Relaxed surfaces of AlInAs2Zn2S2 (P21)

Miller indices refer to the conventional cell with roughly a = 8.0 Å, b = 5.6 Å, c = 8.0 Å, beta = 90.1°. A slab's termination, or an adsorbate's site, needn't be the most stable one. Unless it was free, the lattice is the bulk crystal's, which may come from another functional.

A (100) slab (4 Al, 8 As, 4 In, 8 S and 8 Zn atoms), relaxed in r2SCAN:
32
Lattice="5.6109 0 0 0 8.042 0 0 0 28.5679" pbc="T T F"
S 1.401 3.005 7.057
S 1.24 7.065 7.274
Zn 2.348 5.031 7.646
Zn 2.372 1.02 7.709
As 4.24 5.118 9.092
In 0.036 2.974 9.197
Al 0.035 7.072 9.209
As 4.121 0.903 9.311
In 2.844 5.061 11.294
As 1.292 7.133 11.333
Al 2.833 0.974 11.4
As 1.408 2.925 11.417
S 4.125 0.987 13.335
Zn 5.519 3.008 13.312
Zn 5.515 7.04 13.313
S 4.228 5.032 13.427
S 1.423 3.003 15.141
S 1.319 7.048 15.233
Zn 2.71 0.995 15.255
Zn 2.714 5.027 15.256
As 4.097 0.902 17.235
As 4.213 5.11 17.15
Al 0.027 7.061 17.168
In 0.039 2.974 17.274
As 1.316 7.132 19.257
Al 2.841 0.963 19.359
In 2.841 5.061 19.37
As 1.435 2.916 19.476
Zn 5.154 3.004 20.922
Zn 5.177 7.015 20.858
S 4.045 0.97 21.293
S 4.206 5.03 21.511

A (001) slab (4 Al, 8 As, 4 In, 8 S and 8 Zn atoms), relaxed in r2SCAN:
32
Lattice="5.6109 0 0 0 7.9802 0 0 0 28.3999" pbc="T T F"
As 1.59 1.168 6.859
S 1.297 4.838 7.256
In 0.292 7.077 7.587
Zn 0.193 2.885 7.772
Al 2.691 1.069 9.057
Zn 2.608 4.939 9.163
S 4.005 2.999 9.277
As 3.974 6.947 9.274
As 1.201 1.037 11.014
Zn 5.412 3.013 11.246
S 1.215 4.955 11.188
Al 5.537 6.912 11.166
In 2.717 0.996 13.108
As 4.132 6.82 13.122
S 4.114 3.124 13.209
Zn 2.598 4.954 13.172
Zn 5.403 3.033 15.228
S 1.309 4.863 15.191
As 1.327 1.167 15.278
In 5.523 6.991 15.292
Al 2.731 1.075 17.234
S 4.021 3.032 17.212
Zn 2.606 4.974 17.154
As 4.006 6.95 17.385
As 1.168 1.04 19.126
S 1.199 4.989 19.123
Zn 5.413 3.049 19.237
Al 5.496 6.919 19.343
Zn 2.998 5.102 20.628
In 3.098 0.91 20.813
S 4.102 3.149 21.144
As 4.396 6.819 21.541

A (111) slab (6 Al, 12 As, 6 In, 12 S and 12 Zn atoms), relaxed in r2SCAN with the first 16 atoms held:
48
Lattice="9.7553 0 0 3.2331 9.2577 0 0 0 24.5704" pbc="T T F"
As 3.268 2.428 11.215
As 6.598 4.523 11.157
Zn 9.023 4.612 11.208
Zn 2.441 6.942 11.173
S 12.867 9.251 11.219
S 9.834 6.85 11.343
In 5.657 9.247 11.303
Al 5.718 2.27 11.354
As 3.095 5.713 13.147
S 6.587 1.175 13.227
Zn 8.975 1.195 13.169
Al 2.355 3.417 13.234
S 9.775 3.479 13.173
Zn 9.023 8.114 13.22
In 5.675 5.716 13.252
As 6.614 8.107 13.413
As 9.865 6.803 6.903
As 6.494 4.818 6.998
S 3.064 2.392 7.187
S 9.716 0.079 7.282
Zn 2.167 0.349 7.712
In 5.491 2.572 7.696
Zn 12.067 7.262 7.702
Al 8.818 4.845 7.757
In 8.956 7.891 9.104
As 6.365 7.979 9.148
Zn 9.002 1.137 9.203
Zn 2.474 3.516 9.169
Al 5.642 5.679 9.171
S 3.305 5.777 9.228
S 9.833 3.447 9.259
As 6.598 1.056 9.429
S 9.71 6.867 15.146
As 0.059 0.097 15.192
As 3.303 2.292 15.203
Zn 5.719 2.338 15.215
S 6.605 4.533 15.307
Zn 8.995 4.55 15.318
Al 2.497 0.009 15.359
In 2.521 6.873 15.43
Zn 8.736 8.38 16.537
Al 8.71 1.543 16.73
Zn 5.523 6.007 16.783
In 2.212 3.778 17.045
S 6.526 1.106 17.074
S 6.561 8.114 17.151
As 9.432 3.648 17.565
As 3.343 5.99 17.764

A (11-1) slab (6 Al, 12 As, 6 In, 12 S and 12 Zn atoms), relaxed in r2SCAN with the first 16 atoms held:
48
Lattice="9.7553 0 0 -3.2214 9.2617 0 0 0 24.5011" pbc="T T F"
As 6.568 0.566 11.155
S 3.32 2.786 11.247
Zn 2.515 5.102 11.233
Al 5.656 2.807 11.331
Zn -0.659 7.46 11.265
Al 9.019 0.605 11.362
S 0.153 5.201 11.399
As 6.688 7.623 11.369
Zn 2.521 1.621 13.211
S 0.132 1.661 13.257
Zn -0.659 3.947 13.257
As 6.672 3.858 13.308
As 3.168 6.177 13.295
In 5.748 6.268 13.346
S -0.042 8.592 13.254
In 2.504 8.663 13.3
As 6.597 7.526 6.933
As 0.078 5.219 6.956
S 6.603 0.411 7.283
S 3.322 2.714 7.305
Zn 2.306 4.755 7.719
Al 8.795 0.253 7.796
Zn 5.528 2.426 7.776
Al -0.869 7.265 7.756
Zn 2.592 1.646 9.222
In -0.731 4.113 9.19
In 5.761 6.437 9.211
Zn 2.566 8.537 9.226
As 6.443 3.953 9.338
S 3.21 6.26 9.276
S 0.172 8.609 9.297
As 0.171 1.671 9.365
As 3.356 2.873 15.135
S 0.127 5.171 15.172
Zn 9.029 0.513 15.306
As 6.617 0.596 15.441
Al 5.798 2.875 15.359
Al 2.475 5.137 15.401
Zn -0.696 7.491 15.367
S 6.66 7.541 15.372
Zn -0.932 3.709 16.584
Zn 5.507 6.047 16.739
In 2.373 1.29 16.876
S 6.641 4.037 17.127
In 2.275 8.186 17.075
S -0.057 1.725 17.205
As 3.29 5.889 17.573
As -0.23 8.228 17.68
